Relaxed structures from a DFT study of PdCl2 (R-3)

They can include metastable forms and reference structures, such as a clean host or a free molecule. Learned potentials proposed many of the starting structures, and made any amorphous part.

A crystal (PdCl2), relaxed in rev-vdW-DF2:
{"group": "R-3", "cell": {"a": 13.068, "c": 8.591}, "sites": [["Cl", "18f", 0.0554, 0.2737, 0.0016], ["Cl", "18f", 0.0555, 0.8892, 0.3163], ["Pd", "18f", 0.0549, 0.8898, 0.8396]]}

A crystal (PdCl2), relaxed in rev-vdW-DF2:
{"group": "P2_1/c", "cell": {"a": 5.512, "b": 3.946, "c": 6.474, "beta": 107.27}, "sites": [["Cl", "4e", 0.2443, 0.2484, 0.1845], ["Pd", "2d", 0.5, 0, 0.5]]}

A crystal (PdCl2), relaxed in rev-vdW-DF2:
{"group": "Pnnm", "cell": {"a": 3.724, "b": 11.026, "c": 3.403}, "sites": [["Cl", "4g", 0.1404, 0.1356, 0.5], ["Pd", "2a", 0, 0, 0]]}
